Relaxed structures: Fm-3m LiBr(110) on I4/mmm Bi2O2Se(103)

3 cells of LiBr(110) on 2 of Bi2O2Se(103), with [1-10] along [010]; the film is strained by +3.5% and +0.9% in the plane and −1.1% along its normal. The learned potential PET-MAD placed the film on the substrate, for up to three pairs of terminations. DFT then relaxed up to 6 Å on each side of the interface, with the rest of the substrate held and the rest of the film rigid, and the same atoms of each slab alone.

The interface (32 Bi, 30 Br, 30 Li, 32 O and 16 Se atoms), relaxed in r2SCAN+rVV10:
140
Lattice="3.8845 0 0 0 16.8887 0 0 0 53.76" pbc="T T F"
O 1.914 6.685 6.723
O 3.856 15.13 6.723
Bi 1.919 4.446 7.252
Bi 3.861 12.89 7.252
Se 3.872 1.992 7.517
Se 1.93 10.436 7.517
Bi 3.804 7.522 7.556
Bi 1.862 15.966 7.556
O 3.864 5.377 8.061
O 1.922 13.822 8.061
O 1.933 4.138 9.447
O 3.875 12.583 9.447
Bi 1.938 1.848 9.85
Bi 3.88 10.293 9.85
Se 1.968 7.634 10.08
Se 0.026 16.078 10.08
Bi 3.873 4.982 10.4
Bi 1.931 13.427 10.4
O 3.877 2.798 10.868
O 1.934 11.242 10.868
O 1.942 1.405 12.232
O 0 9.85 12.232
Bi 0 7.597 12.767
Bi 1.942 16.041 12.767
Se 1.942 4.957 12.935
Se 0 13.402 12.935
Bi 0 2.318 13.102
Bi 1.942 10.763 13.102
O 0 0.065 13.638
O 1.942 8.509 13.638
O 0 7.169 15.043
O 1.942 15.614 15.043
Bi 0 4.916 15.579
Bi 1.942 13.361 15.579
Se 1.942 2.277 15.746
Se 0 10.721 15.746
Bi 1.942 8.082 15.914
Bi 0 16.527 15.914
O 1.942 5.829 16.449
O 0 14.274 16.449
O 0 4.489 17.855
O 1.942 12.933 17.855
Bi 0 2.236 18.391
Bi 1.942 10.68 18.391
Se 0 8.041 18.558
Se 1.942 16.485 18.558
Bi 1.942 5.402 18.725
Bi 0 13.846 18.725
O 1.942 3.149 19.261
O 0 11.593 19.261
O 0 1.809 20.667
O 1.942 10.253 20.667
Bi 1.942 8 21.202
Bi 0 16.444 21.202
Se 0 5.361 21.37
Se 1.942 13.805 21.37
Bi 1.942 2.721 21.537
Bi 0 11.166 21.537
O 1.942 0.469 22.073
O 0 8.913 22.073
O 1.972 7.531 23.427
O 3.853 16.026 23.484
Bi 1.993 5.354 23.985
Bi 3.804 13.782 24.004
Se 1.984 11.154 24.179
Se 3.864 2.615 24.334
Bi 1.904 0.058 24.381
Bi 0.04 8.472 24.366
O 0.042 6.225 24.826
O 1.884 14.652 24.914
O 3.791 13.27 26.245
O 2.007 4.975 26.26
Se 1.994 8.322 26.744
Bi 3.628 11.128 26.703
Bi 2.074 2.921 26.901
Se 3.822 16.555 27.025
Bi 0.052 6.091 27.119
Bi 1.841 14.3 27.133
O 1.814 11.745 27.694
O 0.07 3.694 27.796
Li 0.145 0.19 29.525
Li 1.718 11.593 29.578
Li 0.028 4.027 29.679
Br 2.09 6.059 29.668
Br 3.665 13.287 29.814
Br 2.116 1.851 29.977
Br 0.77 9.952 31.513
Li 0.677 7.203 31.764
Br 0.468 16.109 31.944
Li 0.473 13.586 32.148
Li 0.537 1.856 32.224
Br 0.362 4.387 32.166
Li 2.681 10.059 33.354
Br 2.525 7.365 33.674
Br 2.422 13.029 33.682
Li 2.358 4.612 33.834
Li 2.427 15.996 33.792
Br 2.429 1.738 33.942
Li 0.486 1.757 35.709
Br 0.486 4.571 35.709
Li 0.486 7.386 35.709
Br 0.486 10.201 35.709
Li 0.486 13.016 35.709
Br 0.486 15.831 35.709
Br 2.428 1.757 37.613
Li 2.428 4.571 37.613
Br 2.428 7.386 37.613
Li 2.428 10.201 37.613
Br 2.428 13.016 37.613
Li 2.428 15.831 37.613
Li 0.486 1.757 39.516
Br 0.486 4.571 39.516
Li 0.486 7.386 39.516
Br 0.486 10.201 39.516
Li 0.486 13.016 39.516
Br 0.486 15.831 39.516
Br 2.428 1.757 41.42
Li 2.428 4.571 41.42
Br 2.428 7.386 41.42
Li 2.428 10.201 41.42
Br 2.428 13.016 41.42
Li 2.428 15.831 41.42
Li 0.486 1.764 43.224
Li 0.486 7.394 43.224
Li 0.486 13.023 43.224
Br 0.484 4.569 43.302
Br 0.484 10.199 43.302
Br 0.484 15.828 43.302
Br 2.432 1.756 45.178
Br 2.432 7.386 45.178
Br 2.432 13.016 45.178
Li 2.44 4.58 45.391
Li 2.44 10.209 45.391
Li 2.44 15.839 45.391
Li 0.49 1.766 46.77
Li 0.49 7.395 46.77
Li 0.49 13.025 46.77
Br 0.496 4.567 47.123
Br 0.496 10.197 47.123
Br 0.496 15.826 47.123

The strained slab of Fm-3m LiBr(110) alone (30 Br and 30 Li atoms), relaxed in r2SCAN+rVV10:
60
Lattice="3.8845 0 0 0 16.8887 0 0 0 30.24" pbc="T T F"
Br 2.421 1.729 6.556
Br 2.45 7.37 6.559
Br 2.438 13.016 6.568
Li 2.44 4.872 6.951
Li 2.438 10.518 6.956
Li 2.431 16.113 6.952
Li 0.466 1.805 8.286
Li 0.518 7.443 8.29
Li 0.494 13.085 8.315
Br 0.499 4.554 8.508
Br 0.497 10.189 8.509
Br 0.493 15.822 8.517
Br 2.462 1.762 10.39
Br 2.441 7.39 10.388
Br 2.447 13.021 10.387
Li 2.446 4.592 10.468
Li 2.45 10.207 10.469
Li 2.452 15.866 10.471
Li 0.505 1.766 12.271
Br 0.505 4.581 12.271
Li 0.505 7.396 12.271
Br 0.505 10.21 12.271
Li 0.505 13.025 12.271
Br 0.505 15.84 12.271
Br 2.448 1.766 14.174
Li 2.448 4.581 14.174
Br 2.448 7.396 14.174
Li 2.448 10.21 14.174
Br 2.448 13.025 14.174
Li 2.448 15.84 14.174
Li 0.505 1.766 16.078
Br 0.505 4.581 16.078
Li 0.505 7.396 16.078
Br 0.505 10.21 16.078
Li 0.505 13.025 16.078
Br 0.505 15.84 16.078
Br 2.448 1.766 17.981
Li 2.448 4.581 17.981
Br 2.448 7.396 17.981
Li 2.448 10.21 17.981
Br 2.448 13.025 17.981
Li 2.448 15.84 17.981
Li 0.506 1.773 19.785
Li 0.506 7.403 19.785
Li 0.506 13.032 19.785
Br 0.504 4.578 19.863
Br 0.504 10.208 19.863
Br 0.504 15.837 19.863
Br 2.452 1.766 21.739
Br 2.452 7.395 21.739
Br 2.452 13.025 21.739
Li 2.46 4.589 21.952
Li 2.46 10.218 21.952
Li 2.46 15.848 21.952
Li 0.509 1.775 23.332
Li 0.509 7.404 23.332
Li 0.509 13.034 23.332
Br 0.515 4.576 23.684
Br 0.515 10.206 23.684
Br 0.515 15.835 23.684
